Relaxed surfaces of CsTlP2S6 (Imm2)

Miller indices refer to the conventional cell with roughly a = 7.0 Å, b = 9.4 Å, c = 8.4 Å. A slab's termination, or an adsorbate's site, needn't be the most stable one. Unless it was free, the lattice is the bulk crystal's, which may come from another functional.

A (011) slab (3 Cs, 6 P, 18 S and 3 Tl atoms), relaxed in r2SCAN with the first 10 atoms held:
30
Lattice="7.2492 0 0 3.6246 6.3062 0 0 0 32.4639" pbc="T T F"
Tl 3.625 2.434 14.483
S 5.302 5.237 14.521
S 9.196 5.237 14.521
S 7.249 1.843 15.115
P 3.625 6.001 15.233
P 7.249 1.864 17.265
S 3.625 6.024 17.383
Cs 7.249 5.865 17.552
S 1.678 2.625 17.981
S 5.572 2.625 17.981
S 5.566 4.751 8.245
S 8.932 4.751 8.245
S 3.625 1.387 8.673
Tl 7.249 2.155 8.679
P 7.249 5.55 8.887
P 3.625 1.495 10.817
S 7.249 5.679 11.046
Cs 3.625 5.474 11.31
S 1.944 2.283 11.51
S 5.306 2.283 11.51
S 5.568 5.673 20.814
S 8.93 5.673 20.814
Tl 7.249 2.92 20.968
S 3.625 2.29 21.253
P 3.625 0.169 21.483
P 3.625 2.427 23.417
S 3.625 0.28 23.631
Cs 7.249 0.051 23.942
S 1.923 3.182 24.055
S 5.326 3.182 24.055
